Relaxed point defects in Li2ZnSi (P63/mmc)

Each is one defect in a periodic cell, named by the atoms that it adds and removes. Nearby atoms may have rearranged, and its site needn't be the most stable one. Unless it was free, the lattice is the bulk crystal's, which may come from another functional.

One Li vacancy (Li31Si16Zn16), relaxed in r2SCAN:
63
Lattice="-6.2788 -3.6251 -8.2286 2.0929 10.8752 0 4.1859 21.7504 -16.4571" pbc="T T T"
Li -0.007 26.566 -23.988
Zn -2.09 18.13 -22.686
Si 0.003 24.164 -22.619
Li -2.078 15.744 -21.251
Li -0.231 19.476 -21.143
Li -0.043 24.185 -19.884
Li 2.123 27.835 -19.878
Zn -0.021 21.738 -18.586
Si -2.092 15.727 -18.511
Si 0.022 19.328 -18.479
Si 2.084 22.954 -18.53
Zn 2.085 25.378 -18.541
Zn 4.197 28.998 -18.462
Li -2.081 13.286 -17.148
Li -0.014 16.919 -17.141
Li 2.093 20.556 -17.148
Li -2.112 15.711 -15.759
Li 0.005 19.348 -15.759
Li 2.083 22.953 -15.752
Li 4.188 26.602 -15.761
Zn 0.006 14.501 -14.457
Si 4.19 24.17 -14.528
Zn -4.182 7.252 -14.386
Si -2.085 13.3 -14.384
Si 0.007 16.913 -14.387
Zn 2.099 18.112 -14.35
Si 2.104 20.545 -14.384
Zn -2.07 10.888 -14.341
Li -4.148 4.829 -13.022
Li -2.094 8.455 -13.033
Li 0.233 12.218 -12.913
Li 2.101 15.437 -12.915
Li -2.085 13.264 -11.648
Li 0.053 16.922 -11.65
Li 2.073 20.562 -11.648
Si -4.169 4.824 -10.283
Si -2.093 8.456 -10.288
Si -0.012 12.076 -10.252
Zn 0.033 14.486 -10.346
Si 2.099 15.73 -10.251
Zn 4.19 21.786 -10.346
Zn -2.097 10.873 -10.247
Zn 2.097 18.136 -10.233
Li 2.104 13.298 -9.054
Li -4.159 2.409 -8.912
Li -2.098 6.028 -8.912
Li 0.007 9.694 -8.912
Li -2.076 8.451 -7.533
Li 0.036 12.104 -7.534
Li 2.108 15.706 -7.531
Zn -4.184 0.001 -6.244
Zn -2.089 3.628 -6.158
Si -2.093 6.05 -6.158
Si -0.001 9.671 -6.162
Si 2.106 13.299 -6.172
Zn -0.008 7.262 -6.122
Li -2.113 1.197 -4.8
Li -0.004 4.834 -4.804
Li -0.006 9.621 -3.427
Li 2.097 13.294 -3.429
Si -0.003 4.835 -2.06
Zn 2.091 10.867 -2.084
Li -0.014 2.409 -0.727

One Zn vacancy (Li32Si16Zn15), relaxed in r2SCAN:
63
Lattice="-6.2788 -3.6251 -8.2286 2.0929 10.8752 0 4.1859 21.7504 -16.4571" pbc="T T T"
Li -0.003 26.757 -23.958
Zn -0.014 21.754 -22.629
Si 0.006 24.187 -22.629
Li -2.096 15.882 -21.299
Li -0.128 19.26 -21.299
Li -0.004 24.215 -19.899
Li 2.126 27.771 -19.904
Si -2.094 15.71 -18.515
Si -0.006 19.33 -18.531
Zn -0.001 21.751 -18.534
Si 2.094 22.957 -18.513
Zn 2.094 25.376 -18.514
Li -0.002 16.923 -17.155
Li -2.053 13.264 -17.129
Li 2.054 20.52 -17.142
Li 4.184 24.206 -17.125
Li -2.095 15.697 -15.763
Li -0.002 19.332 -15.754
Li 2.242 22.87 -15.73
Li 4.194 26.593 -15.747
Zn -2.073 10.866 -14.4
Si -2.073 13.287 -14.4
Zn 0.035 14.486 -14.4
Si 0 16.918 -14.4
Zn 2.095 18.147 -14.4
Si 2.084 20.537 -14.4
Si 4.195 24.172 -14.4
Li 0.149 11.994 -13.07
Li 2.101 15.718 -13.053
Li -4.188 4.822 -13.037
Li -2.095 8.457 -13.046
Li -2.053 13.264 -11.67
Li 2.054 20.52 -11.658
Li 4.184 24.206 -11.675
Li -0.002 16.923 -11.645
Si -4.187 4.835 -10.285
Si -2.099 8.455 -10.269
Zn -2.094 10.876 -10.266
Si 0.001 12.082 -10.287
Zn 0.001 14.501 -10.286
Si 2.097 15.711 -10.286
Zn 2.093 18.124 -10.266
Zn 4.181 21.747 -10.314
Li -4.19 2.465 -8.901
Li -2.06 6.02 -8.896
Li -0.022 9.654 -8.898
Li 2.097 13.287 -8.926
Li -2.221 8.385 -7.501
Li -0.011 12.088 -7.534
Li 2.105 15.711 -7.519
Zn -2.087 3.662 -6.171
Si -2.084 6.047 -6.171
Zn -0.004 7.236 -6.171
Si -0.003 9.665 -6.171
Zn 2.091 10.874 -6.171
Si 2.094 13.291 -6.171
Li -2.104 1.213 -4.809
Li 0.012 4.836 -4.824
Li -0.022 9.654 -3.445
Li 2.097 13.287 -3.417
Si 0.005 4.836 -2.057
Zn 0 7.249 -2.077
Zn 2.088 10.872 -2.029

One Si vacancy (Li32Si15Zn16), relaxed in r2SCAN:
63
Lattice="-6.2788 -3.6251 -8.2286 2.0929 10.8752 0 4.1859 21.7504 -16.4571" pbc="T T T"
Zn -2.068 18.152 -22.629
Zn -0.019 21.739 -22.629
Si -0.036 24.145 -22.629
Li -2.102 15.711 -21.235
Li 0.106 19.266 -21.229
Li 0.018 24.175 -19.866
Li 2.099 27.766 -19.872
Zn -2.085 18.131 -18.562
Si -2.085 15.713 -18.514
Si 0.006 19.338 -18.528
Zn 0.008 21.755 -18.52
Si 2.104 22.965 -18.499
Zn 2.101 25.379 -18.466
Li -2.094 13.298 -17.157
Li -0.019 16.935 -17.156
Li 2.098 20.538 -17.157
Li -2.095 15.699 -15.794
Li 0.006 19.359 -15.795
Li 2.014 22.913 -15.798
Li 4.18 26.709 -15.799
Zn -2.107 10.867 -14.4
Si -2.038 13.283 -14.4
Zn 0.036 14.508 -14.4
Si 0.017 16.916 -14.4
Zn 2.095 18.175 -14.4
Si 2.113 20.594 -14.4
Li -4.188 4.824 -13.006
Li -2.087 8.484 -13.005
Li -0.079 12.038 -13.002
Li 2.087 15.834 -13.001
Li 4.206 24.178 -11.678
Li -2.094 13.298 -11.643
Li -0.019 16.935 -11.644
Li 2.098 20.538 -11.643
Si -4.178 4.838 -10.286
Si -2.087 8.463 -10.272
Zn -2.085 10.88 -10.28
Si 0.011 12.09 -10.301
Zn 0.009 14.504 -10.334
Si 2.1 15.712 -10.299
Zn 2.096 18.127 -10.286
Zn -4.178 7.256 -10.238
Li -4.167 2.424 -8.934
Li -2.087 6.016 -8.928
Li 0.016 9.679 -8.934
Li 2.091 13.291 -8.938
Li -4.195 4.836 -7.565
Li -1.987 8.391 -7.571
Li -0.002 12.083 -7.564
Li 2.118 15.701 -7.566
Zn -2.108 3.611 -6.171
Si -2.085 6.057 -6.171
Zn 0.044 7.227 -6.171
Si -0.037 9.646 -6.171
Zn 2.074 10.869 -6.171
Si 2.089 13.29 -6.171
Li -2.095 1.207 -4.779
Li 0.025 4.826 -4.776
Li 0.016 9.679 -3.409
Li 2.091 13.291 -3.405
Zn 0.003 7.252 -2.057
Si 0.007 4.836 -2.043
Li 0.02 2.428 -0.665
